Relaxed structures from a DFT study of P on Si's site next to P on Si's site in Si3N4 (P63/m)

They can include metastable forms, forms that only their symmetry keeps from distorting, and reference structures, such as a clean host or a free molecule. Many lattices were held, and may come from another functional. Learned potentials proposed many of the starting structures, and made any amorphous part.

A supercell with the defect (96 N, 2 P and 70 Si atoms, charge +1, net moment 1 μB), relaxed in HSE06:
168
Lattice="0 -13.173 0 11.4082 -6.5865 0 -3.8027 6.5865 11.6245" pbc="T T T"
N 8.622 -15.355 0.718
Si 5.388 -14.695 0.701
Si 10.027 -14.334 0.723
N 5.216 -12.967 0.708
N 1.374 -11.205 0.723
N 8.978 -11.203 0.725
Si -0.213 -10.507 0.728
Si 7.393 -10.501 0.734
N -0.003 -8.791 0.718
N 4.813 -8.76 0.73
Si 1.589 -8.109 0.727
Si 6.209 -7.74 0.743
N 1.4 -6.381 0.726
N 5.174 -4.617 0.727
Si 3.586 -3.911 0.723
N 1.001 -2.167 0.726
N 3.795 -2.194 0.719
Si 2.413 -1.154 0.72
N 7.585 -8.783 0.758
Si 9.158 -8.09 0.832
N 8.99 -6.375 0.768
N 10.387 -17.584 2.187
Si 7.81 -15.842 2.169
N 6.223 -15.143 2.155
N 2.389 -13.377 2.174
N 9.999 -13.38 2.172
Si 5.178 -12.012 2.156
Si 2.207 -11.652 2.176
Si 9.815 -11.655 2.179
N 3.798 -10.976 2.173
N 6.586 -11.003 2.182
Si 4.007 -9.26 2.181
N 2.423 -8.555 2.181
N 10.028 -8.556 2.239
N 6.188 -6.79 2.191
Si 1.377 -5.433 2.18
Si 8.977 -5.419 2.211
Si 6.008 -5.065 2.183
N -0.003 -4.39 2.181
N 2.78 -4.411 2.177
N 7.596 -4.383 2.189
Si 0.205 -2.674 2.189
N 8.606 -15.328 3.623
Si 5.366 -14.682 3.574
Si 10.028 -14.323 3.627
N 5.198 -12.965 3.605
N 1.374 -11.205 3.634
N 8.982 -11.206 3.634
Si -0.211 -10.497 3.638
Si 7.396 -10.506 3.637
N -0.003 -8.781 3.633
N 4.824 -8.772 3.632
Si 1.591 -8.106 3.634
Si 6.224 -7.747 3.64
N 1.418 -6.378 3.637
N 5.174 -4.613 3.637
Si 3.587 -3.912 3.626
N 1.018 -2.173 3.638
N 3.792 -2.195 3.622
Si 2.413 -1.151 3.623
N 7.605 -8.788 3.658
Si 9.195 -8.104 3.682
N 9.002 -6.377 3.657
Si 5.176 -12.022 5.051
Si 2.208 -11.652 5.085
N 3.805 -10.986 5.094
N 6.588 -11.026 5.09
Si 4.019 -9.266 5.085
N 2.436 -8.562 5.082
N -1.391 -6.786 5.078
N 6.195 -6.801 5.093
Si 1.39 -5.429 5.088
Si 8.981 -5.426 5.104
Si -1.582 -5.063 5.084
Si 6.012 -5.079 5.083
N 0.01 -4.388 5.092
N 2.788 -4.391 5.09
N 7.594 -4.38 5.088
Si 0.223 -2.674 5.095
Si 7.826 -2.671 5.075
N -1.362 -1.967 5.119
N 6.2 -1.936 5.052
N 2.407 -0.205 5.081
N -1.019 2.175 5.092
N 8.667 -15.36 6.502
N 5.196 -13.038 6.498
N 1.378 -11.218 6.545
N 8.989 -11.205 6.537
Si -0.208 -10.497 6.543
Si 7.397 -10.52 6.543
N 0.022 -8.783 6.538
N 4.831 -8.785 6.541
Si 1.612 -8.111 6.539
Si 6.228 -7.754 6.544
Si -1.352 -7.738 6.525
N 1.442 -6.379 6.541
N 5.181 -4.635 6.537
Si 3.617 -3.919 6.532
N 1.061 -2.181 6.545
N 3.878 -2.167 6.508
P 5.412 -1.52 6.453
Si 2.439 -1.14 6.532
N 7.606 -8.801 6.557
Si 9.198 -8.112 6.562
N 9.002 -6.384 6.551
N 6.259 -1.96 7.709
Si 7.816 -2.672 7.929
Si 5.192 -12.089 7.997
N 6.591 -11.067 7.993
N 3.829 -11.027 7.996
Si 4.029 -9.293 7.992
N 2.439 -8.588 7.99
N -1.401 -6.793 7.981
N 6.196 -6.801 7.995
Si 1.398 -5.424 7.987
Si -1.58 -5.067 7.988
Si 6.024 -5.076 7.989
N 0.015 -4.388 7.99
N 2.795 -4.366 7.99
N 7.606 -4.386 7.99
Si 0.231 -2.673 7.997
N -1.355 -1.965 8.004
N 2.431 -0.219 7.998
Si -2.424 1.153 8.001
Si 2.217 1.511 7.995
N -1.021 2.175 7.994
Si 7.396 -10.523 9.445
N -0.015 -8.782 9.439
N 4.832 -8.787 9.441
N 7.606 -8.804 9.44
Si 1.589 -8.116 9.432
Si 6.229 -7.755 9.444
Si -1.405 -7.74 9.433
N 1.436 -6.382 9.431
N -2.421 -4.622 9.44
N 5.189 -4.614 9.442
N 1.376 1.96 9.444
Si -0.212 2.672 9.444
N -2.858 4.454 9.421
Si 3.612 -3.922 9.451
N 1.049 -2.181 9.452
N 3.858 -2.177 9.489
Si -2.21 -1.528 9.451
Si 2.43 -1.142 9.463
N 5.223 0.108 9.476
N -2.405 0.2 9.451
P 5.419 -1.574 9.567
N 3.809 -10.996 10.887
N 6.588 -11.033 10.897
Si 4.016 -9.273 10.891
N 2.425 -8.573 10.883
N -1.417 -6.796 10.89
N 6.194 -6.799 10.893
Si 1.386 -5.432 10.883
Si -1.59 -5.069 10.896
Si 6.013 -5.076 10.901
N 0.005 -4.394 10.89
N 2.789 -4.399 10.894
N 7.595 -4.381 10.895
Si 0.214 -2.677 10.901
Si 7.796 -2.666 10.9
N -1.37 -1.971 10.899
N 2.402 -0.205 10.91
Si 5.181 1.132 10.931
Si -2.431 1.157 10.899
Si 2.208 1.52 10.903
N -1.026 2.178 10.895
N 6.194 -1.936 11.019
